Relaxed structures: Co(0001) on Hf-ended SrHfO3(101) (orthorhombic perovskite structure)

The metal film is strained to fit the substrate, and the learned potential PET-MAD placed it. DFT then relaxed the substrate's upper half and the film's two nearest planes, with the rest of the film rigid.

The substrate's slab alone (24 Hf, 72 O and 24 Sr atoms), relaxed in r2SCAN+rVV10:
120
Lattice="0 -8.1393 0 16.3127 0 0 0 0 29.6661" pbc="T T F"
O 6.045 -7.808 5.519
O 14.201 -7.808 5.519
O 6.045 -4.402 5.519
O 14.201 -4.402 5.519
O 2.281 -3.724 5.5
O 10.437 -3.724 5.5
O 2.281 -0.348 5.5
O 10.438 -0.348 5.5
Sr 0.369 -2.035 5.574
Sr 4.061 -2.036 5.59
Sr 8.526 -2.035 5.574
Sr 12.217 -2.036 5.59
Sr 4.154 -6.105 5.717
Sr 7.92 -6.105 5.688
Sr 12.31 -6.105 5.717
Sr 16.077 -6.105 5.688
O 1.788 -6.105 7.154
O 9.945 -6.105 7.154
O 0.062 -3.698 7.348
O 8.219 -3.698 7.348
O 0.062 -0.373 7.348
O 8.219 -0.373 7.348
O 5.749 -2.035 7.35
O 13.905 -2.035 7.35
Hf 2.1 -8.119 7.498
Hf 10.256 -8.119 7.498
Hf 2.1 -4.091 7.498
Hf 6.171 -4.058 7.513
Hf 10.256 -4.091 7.498
Hf 14.327 -4.058 7.513
Hf 6.171 -0.013 7.513
Hf 14.327 -0.013 7.513
O 4.136 -7.763 7.739
O 12.293 -7.763 7.739
O 4.136 -4.447 7.739
O 12.293 -4.447 7.739
O 6.572 -6.105 7.79
O 14.728 -6.105 7.79
O 2.399 -2.035 7.832
O 10.555 -2.035 7.832
Sr 0.141 -2.035 9.475
Sr 4.247 -2.035 9.549
Sr 8.297 -2.035 9.475
Sr 12.403 -2.035 9.549
O 1.866 -7.838 9.585
O 10.022 -7.838 9.585
O 1.866 -4.372 9.585
O 10.022 -4.372 9.585
O 6.409 -3.755 9.592
O 14.565 -3.755 9.592
O 6.409 -0.316 9.592
O 14.565 -0.316 9.592
Sr 4.013 -6.105 9.701
Sr 8.139 -6.105 9.743
Sr 12.169 -6.105 9.701
Sr 16.295 -6.105 9.743
O 5.948 -6.104 11.267
O 14.104 -6.104 11.267
O 4.13 -3.784 11.392
O 12.287 -3.784 11.392
O 1.767 -2.034 11.365
O 9.923 -2.034 11.365
O 4.131 -0.284 11.391
O 12.287 -0.284 11.391
Hf 2.082 -4.062 11.611
Hf 6.18 -4.064 11.605
Hf 10.239 -4.062 11.611
Hf 14.337 -4.064 11.605
Hf 2.082 -0.006 11.611
Hf 6.18 -0.004 11.605
Hf 10.239 -0.006 11.611
Hf 14.337 -0.004 11.605
O 0.053 -7.83 11.862
O 8.209 -7.83 11.862
O 2.426 -6.104 11.901
O 10.583 -6.104 11.901
O 0.053 -4.377 11.862
O 8.209 -4.377 11.862
O 6.386 -2.034 12.01
O 14.542 -2.034 12.01
O 5.926 -7.823 13.66
O 14.083 -7.823 13.66
O 5.925 -4.379 13.66
O 14.081 -4.379 13.66
O 2.293 -3.724 13.673
O 10.45 -3.724 13.673
Sr 4.247 -2.034 13.676
Sr 12.404 -2.034 13.676
O 2.293 -0.345 13.673
O 10.45 -0.345 13.673
Sr 0.014 -6.103 13.838
Sr 8.171 -6.103 13.838
Sr 0.102 -2.034 13.752
Sr 8.259 -2.034 13.752
Sr 4.053 -6.103 13.876
Sr 12.21 -6.103 13.876
O 2.03 -6.103 15.45
O 10.187 -6.103 15.45
O 0.045 -4.026 15.396
O 8.202 -4.026 15.396
O 6.149 -2.033 15.4
O 14.306 -2.033 15.4
O 0.045 -0.04 15.395
O 8.202 -0.04 15.395
Hf 6.145 -8.102 15.587
Hf 14.302 -8.102 15.587
Hf 6.145 -4.102 15.587
Hf 14.302 -4.102 15.587
Hf 2.103 -4.004 15.608
Hf 10.259 -4.004 15.608
Hf 2.103 -0.063 15.608
Hf 10.259 -0.063 15.608
O 4.123 -8.089 15.781
O 12.279 -8.089 15.781
O 4.123 -4.116 15.782
O 12.279 -4.116 15.782
O 6.286 -6.102 15.916
O 14.442 -6.102 15.916
O 2.033 -2.033 16.039
O 10.19 -2.033 16.039

The strained film alone (112 Co atoms), relaxed in r2SCAN+rVV10:
112
Lattice="0 -8.1393 0 16.3127 0 0 0 0 29.6661" pbc="T T F"
Co 1.24 -6.815 18.095
Co 3.57 -6.815 18.095
Co 5.9 -6.815 18.095
Co 8.231 -6.815 18.095
Co 10.561 -6.815 18.095
Co 12.892 -6.815 18.095
Co 15.222 -6.815 18.095
Co 0.075 -4.78 18.095
Co 2.405 -4.78 18.095
Co 4.735 -4.78 18.095
Co 7.066 -4.78 18.095
Co 9.396 -4.78 18.095
Co 11.726 -4.78 18.095
Co 14.057 -4.78 18.095
Co 1.24 -2.745 18.095
Co 3.57 -2.745 18.095
Co 5.9 -2.745 18.095
Co 8.231 -2.745 18.095
Co 10.561 -2.745 18.095
Co 12.892 -2.745 18.095
Co 15.222 -2.745 18.095
Co 0.074 -0.711 18.095
Co 2.405 -0.711 18.095
Co 4.735 -0.711 18.095
Co 7.066 -0.711 18.095
Co 9.396 -0.711 18.095
Co 11.726 -0.711 18.095
Co 14.057 -0.711 18.095
Co 0.074 -6.133 20.085
Co 2.405 -6.133 20.085
Co 4.735 -6.133 20.085
Co 7.065 -6.133 20.085
Co 9.396 -6.133 20.085
Co 11.726 -6.133 20.085
Co 14.057 -6.133 20.085
Co 1.239 -4.098 20.085
Co 3.57 -4.098 20.085
Co 5.9 -4.098 20.085
Co 8.231 -4.098 20.085
Co 10.561 -4.098 20.085
Co 12.892 -4.098 20.085
Co 15.222 -4.098 20.085
Co 0.074 -2.063 20.085
Co 2.405 -2.063 20.085
Co 4.735 -2.063 20.085
Co 7.065 -2.063 20.085
Co 9.396 -2.063 20.085
Co 11.726 -2.063 20.085
Co 14.057 -2.063 20.085
Co 1.239 -0.029 20.085
Co 3.57 -0.029 20.085
Co 5.9 -0.029 20.085
Co 8.231 -0.029 20.085
Co 10.561 -0.029 20.085
Co 12.891 -0.029 20.085
Co 15.222 -0.029 20.085
Co 1.236 -6.815 22.191
Co 3.566 -6.815 22.191
Co 5.897 -6.815 22.191
Co 8.227 -6.815 22.191
Co 10.557 -6.815 22.191
Co 12.888 -6.815 22.191
Co 15.218 -6.815 22.191
Co 0.071 -4.78 22.191
Co 2.401 -4.78 22.191
Co 4.732 -4.78 22.191
Co 7.062 -4.78 22.191
Co 9.392 -4.78 22.191
Co 11.723 -4.78 22.191
Co 14.053 -4.78 22.191
Co 1.236 -2.745 22.191
Co 3.566 -2.745 22.191
Co 5.897 -2.745 22.191
Co 8.227 -2.745 22.191
Co 10.557 -2.745 22.191
Co 12.888 -2.745 22.191
Co 15.218 -2.745 22.191
Co 0.071 -0.71 22.191
Co 2.401 -0.71 22.191
Co 4.732 -0.71 22.191
Co 7.062 -0.71 22.191
Co 9.392 -0.71 22.191
Co 11.723 -0.71 22.191
Co 14.053 -0.71 22.191
Co 0.071 -6.137 24.194
Co 2.401 -6.137 24.194
Co 4.732 -6.137 24.194
Co 7.062 -6.137 24.194
Co 9.392 -6.137 24.194
Co 11.723 -6.137 24.194
Co 14.053 -6.137 24.194
Co 1.236 -4.102 24.194
Co 3.566 -4.102 24.194
Co 5.897 -4.102 24.194
Co 8.227 -4.102 24.194
Co 10.557 -4.102 24.194
Co 12.888 -4.102 24.194
Co 15.218 -4.102 24.194
Co 0.071 -2.067 24.194
Co 2.401 -2.067 24.194
Co 4.732 -2.067 24.194
Co 7.062 -2.067 24.194
Co 9.392 -2.067 24.194
Co 11.723 -2.067 24.194
Co 14.053 -2.067 24.194
Co 1.236 -0.032 24.194
Co 3.566 -0.032 24.194
Co 5.897 -0.032 24.194
Co 8.227 -0.032 24.194
Co 10.557 -0.032 24.194
Co 12.888 -0.032 24.194
Co 15.218 -0.032 24.194
